Relaxed structures: P63mc InN(0001)A on Fm-3m Cs2ZrCl6(111)

4 cells of InN(0001)A on 1 of Cs2ZrCl6(111), with [2-1-10] along [10-1]; the film is strained by +3.0% and +3.0% in the plane and −2.5% along its normal. The learned potential PET-MAD placed the film on the substrate, for up to three pairs of terminations. DFT then relaxed up to 6 Å on each side of the interface, with the rest of the substrate held and the rest of the film rigid, and the same atoms of each slab alone.

The interface (24 Cl, 8 Cs, 32 In, 32 N and 4 Zr atoms), relaxed in r2SCAN+rVV10:
100
Lattice="7.2954 0 0 -3.6477 6.318 0 0 0 60.48" pbc="T T F"
Cl 3.645 4.29 7.449
Cl 1.757 1.02 7.453
Cl 5.531 1.021 7.455
Cs 0.005 4.214 7.503
Zr -0.002 0.004 8.845
Cl -0.002 2.005 10.312
Cl -1.916 5.317 10.307
Cl 1.91 5.316 10.307
Cs 3.65 2.111 10.412
Cs 0 0 13.395
Cl 3.648 0.086 13.455
Cl 1.898 3.116 13.455
Cl 5.397 3.116 13.455
Zr 3.648 2.106 14.884
Cl 1.898 1.096 16.313
Cl 5.397 1.096 16.313
Cl 3.648 4.127 16.313
Cs 0 4.212 16.373
Cs 3.648 2.106 19.351
Cl 0 2.192 19.412
Cl -1.75 5.222 19.412
Cl 1.75 5.222 19.412
Zr 0 4.212 20.841
Cs 0 0 22.33
Cl -1.75 3.202 22.269
Cl 1.75 3.202 22.269
Cl 0 6.232 22.269
Cs -0.002 4.209 25.311
Cl 1.747 1.006 25.396
Cl 5.542 1.007 25.402
Cl 3.645 4.294 25.395
Zr 3.646 6.313 26.772
Cl 0.002 2.045 28.219
Cl -1.873 5.286 28.217
Cl 1.872 5.286 28.219
Cs 3.65 2.098 29.16
In 0.004 2.133 31.051
In -1.792 5.239 31.05
In 1.797 5.237 31.051
N -1.793 3.166 31.362
N 1.802 3.164 31.361
N 0.003 6.277 31.362
N 3.651 6.309 31.388
In 3.651 0.035 33.521
In 1.866 3.127 33.52
In 5.437 3.128 33.521
In 3.651 6.309 33.636
N 0.004 2.102 34.141
N -1.816 5.253 34.141
N 1.823 5.253 34.141
N 3.652 2.096 34.189
In 0.004 2.097 36.333
In 3.652 2.097 36.333
In -1.82 5.256 36.333
In 1.828 5.256 36.333
N 1.827 3.15 36.946
N 5.475 3.15 36.946
N 0.004 6.309 36.946
N 3.651 6.309 36.946
In 1.827 3.149 39.123
In 5.475 3.149 39.123
In 0.003 6.308 39.123
In 3.651 6.308 39.123
N 0.003 2.096 39.736
N 3.651 2.096 39.736
N -1.821 5.255 39.736
N 1.827 5.255 39.736
In 0.004 2.097 41.912
In 3.652 2.097 41.912
In -1.82 5.256 41.912
In 1.828 5.256 41.912
N 1.827 3.15 42.526
N 5.475 3.15 42.526
N 0.004 6.309 42.526
N 3.651 6.309 42.526
In 1.827 3.149 44.702
In 5.475 3.149 44.702
In 0.003 6.308 44.702
In 3.651 6.308 44.702
N 0.003 2.096 45.315
N 3.651 2.096 45.315
N -1.821 5.255 45.315
N 1.827 5.255 45.315
In 0.003 2.093 47.524
In 3.65 2.095 47.471
In -1.823 5.255 47.522
In 1.83 5.255 47.523
N 3.651 0.008 48.016
N 1.843 3.14 48.018
N 5.458 3.139 48.019
N 3.651 6.308 48.003
In -1.805 3.157 50.221
In 1.811 3.155 50.22
In 0.002 6.286 50.217
In 3.65 6.306 50.243
N 0.002 2.087 50.517
N -1.827 5.258 50.521
N 1.831 5.254 50.514
N 3.651 2.093 50.853
In 3.656 2.079 53.035

The strained slab of P63mc InN(0001)A alone (32 In and 32 N atoms), relaxed in r2SCAN+rVV10:
64
Lattice="7.2954 0 0 -3.6477 6.318 0 0 0 35.84" pbc="T T F"
In 0.006 2.136 6.942
In -1.785 5.235 6.942
In 1.793 5.233 6.942
N -1.782 3.17 7.212
N 1.794 3.168 7.212
N 0.004 6.264 7.213
N 3.652 6.308 7.2
In 3.652 0.037 9.372
In 1.871 3.123 9.371
In 5.434 3.123 9.372
In 3.652 6.307 9.491
N 0.005 2.096 9.983
N 3.653 2.094 10.037
N -1.818 5.253 9.983
N 1.828 5.253 9.983
In 0.005 2.093 12.181
In 3.653 2.093 12.181
In -1.819 5.252 12.181
In 1.829 5.252 12.181
N 1.828 3.147 12.795
N 5.476 3.147 12.795
N 0.005 6.306 12.795
N 3.652 6.306 12.795
In 1.828 3.146 14.972
In 5.476 3.146 14.972
In 0.004 6.305 14.972
In 3.652 6.305 14.972
N 0.004 2.093 15.585
N 3.652 2.093 15.585
N -1.82 5.252 15.585
N 1.828 5.252 15.585
In 0.005 2.093 17.761
In 3.653 2.093 17.761
In -1.819 5.252 17.761
In 1.829 5.252 17.761
N 1.828 3.147 18.375
N 5.476 3.147 18.375
N 0.005 6.306 18.375
N 3.652 6.306 18.375
In 1.828 3.146 20.551
In 5.476 3.146 20.551
In 0.004 6.305 20.551
In 3.652 6.305 20.551
N 0.004 2.093 21.164
N 3.652 2.093 21.164
N -1.82 5.252 21.164
N 1.828 5.252 21.164
In 3.651 2.092 23.319
In 0.004 2.089 23.373
In -1.822 5.252 23.371
In 1.831 5.252 23.372
N 3.652 0.004 23.865
N 1.844 3.137 23.867
N 5.459 3.135 23.868
N 3.652 6.305 23.852
In -1.804 3.154 26.07
In 1.812 3.152 26.069
In 0.003 6.283 26.066
In 3.651 6.303 26.091
N 0.003 2.084 26.365
N -1.826 5.254 26.37
N 1.832 5.25 26.363
N 3.652 2.089 26.702
In 3.657 2.075 28.884

The interface (24 Cl, 8 Cs, 32 In, 32 N and 4 Zr atoms), relaxed in r2SCAN+rVV10:
100
Lattice="7.2954 0 0 -3.6477 6.318 0 0 0 57.6" pbc="T T F"
Cl 1.757 1.02 7.09
Cl 5.531 1.021 7.092
Cs 0.005 4.214 7.14
Cl 3.645 4.29 7.086
Zr -0.002 0.004 8.482
Cl -0.002 2.005 9.949
Cl -1.916 5.317 9.944
Cl 1.91 5.316 9.944
Cs 3.65 2.111 10.049
Cs 0 0 13.032
Cl 3.648 0.086 13.092
Cl 1.898 3.116 13.092
Cl 5.397 3.116 13.092
Zr 3.648 2.106 14.521
Cl 1.898 1.096 15.95
Cl 5.397 1.096 15.95
Cl 3.648 4.127 15.95
Cs 0 4.212 16.01
Cs 3.648 2.106 18.989
Cl 0 2.192 19.049
Cl -1.75 5.222 19.049
Cl 1.75 5.222 19.049
Zr 0 4.212 20.478
Cl -1.75 3.202 21.906
Cl 1.75 3.202 21.906
Cl 0 6.232 21.906
Cs 0 0 21.967
Cs -0.001 4.303 24.806
Cl 1.787 0.937 25.134
Cl 5.649 1.136 25.078
Cl 3.553 4.399 25.202
Zr -0.031 0.151 26.693
Cs 3.799 2.111 27.57
Cl 0.42 2.511 27.814
Cl 1.756 5.107 27.928
Cl -1.847 5.236 28.048
N -0.627 1.182 28.356
In -0.609 1.422 30.569
In 1.259 4.626 30.648
In -2.355 4.656 30.701
In 3.042 1.459 31.026
N -0.556 3.542 31.102
N 3.099 3.605 31.116
N 1.196 0.414 31.219
N 4.886 0.392 31.187
In 1.211 0.407 33.447
In 4.927 0.398 33.424
In -0.559 3.559 33.358
In 3.087 3.615 33.408
N 3.075 1.476 33.88
N -2.372 4.619 33.947
N 1.25 4.617 33.949
N -0.582 1.479 33.97
In -0.571 1.469 36.154
In 3.077 1.469 36.154
In -2.395 4.628 36.154
In 1.253 4.628 36.154
N 1.253 0.415 36.767
N 4.901 0.415 36.767
N -0.571 3.574 36.767
N 3.077 3.574 36.767
In 1.254 0.416 38.944
In 4.901 0.416 38.944
In -0.57 3.575 38.944
In 3.078 3.575 38.944
N -0.57 1.469 39.557
N 3.077 1.469 39.557
N -2.394 4.628 39.557
N 1.254 4.628 39.557
In -0.571 1.469 41.734
In 3.077 1.469 41.734
In -2.395 4.628 41.734
In 1.253 4.628 41.734
N 1.253 0.415 42.347
N 4.901 0.415 42.347
N -0.571 3.574 42.347
N 3.077 3.574 42.347
In 1.254 0.416 44.523
In 4.901 0.416 44.523
In -0.57 3.575 44.523
In 3.078 3.575 44.523
N -0.57 1.469 45.137
N 3.077 1.469 45.137
N -2.394 4.628 45.137
N 1.254 4.628 45.137
In -0.572 1.466 47.286
In 3.076 1.496 47.311
In -2.419 4.612 47.313
In 1.277 4.612 47.315
N 1.233 0.427 47.911
N 4.919 0.428 47.91
N -0.571 3.549 47.91
N 3.077 3.573 47.875
In 1.479 0.287 50.058
In 4.675 0.282 50.06
In 3.078 3.572 50.094
In -0.573 3.823 50.059
N 1.281 4.603 50.548
N 3.077 1.504 50.565
N -2.426 4.609 50.553

The strained slab of P63mc InN(0001)A alone (32 In and 32 N atoms), relaxed in r2SCAN+rVV10:
64
Lattice="7.2954 0 0 -3.6477 6.318 0 0 0 34.56" pbc="T T F"
N 3.097 5.705 6.629
In -0.551 1.29 7.754
In -2.55 4.753 7.754
In 1.449 4.754 7.754
N -0.551 3.599 8.184
In 3.096 1.493 8.38
N 1.306 0.459 8.617
N 4.887 0.459 8.618
N 3.097 3.561 8.618
In -0.551 3.598 10.483
In 1.246 0.424 10.773
In 4.946 0.424 10.773
In 3.096 3.628 10.773
N -0.552 1.535 11.295
N 3.096 1.492 11.308
N -2.338 4.63 11.295
N 1.235 4.63 11.295
In -0.552 1.492 13.478
In 3.096 1.492 13.478
In -2.376 4.651 13.478
In 1.272 4.651 13.478
N 1.272 0.438 14.091
N 4.92 0.438 14.091
N -0.552 3.597 14.091
N 3.096 3.597 14.091
In 1.273 0.439 16.268
In 4.92 0.439 16.268
In -0.551 3.598 16.268
In 3.096 3.598 16.268
N -0.551 1.492 16.881
N 3.096 1.492 16.881
N -2.375 4.651 16.881
N 1.272 4.651 16.881
In -0.552 1.492 19.058
In 3.096 1.492 19.058
In -2.376 4.651 19.058
In 1.272 4.651 19.058
N 1.272 0.438 19.671
N 4.92 0.438 19.671
N -0.552 3.597 19.671
N 3.096 3.597 19.671
In 1.273 0.439 21.847
In 4.92 0.439 21.847
In -0.551 3.598 21.847
In 3.096 3.598 21.847
N -0.551 1.492 22.461
N 3.096 1.492 22.461
N -2.375 4.651 22.461
N 1.272 4.651 22.461
In -0.553 1.489 24.61
In 3.095 1.519 24.635
In -2.4 4.635 24.637
In 1.296 4.635 24.638
N 1.252 0.45 25.235
N 4.938 0.451 25.234
N -0.553 3.572 25.234
N 3.096 3.596 25.199
In 1.498 0.309 27.382
In 4.694 0.305 27.383
In 3.097 3.595 27.418
In -0.554 3.845 27.383
N 3.096 1.527 27.889
N -2.407 4.632 27.877
N 1.3 4.626 27.872
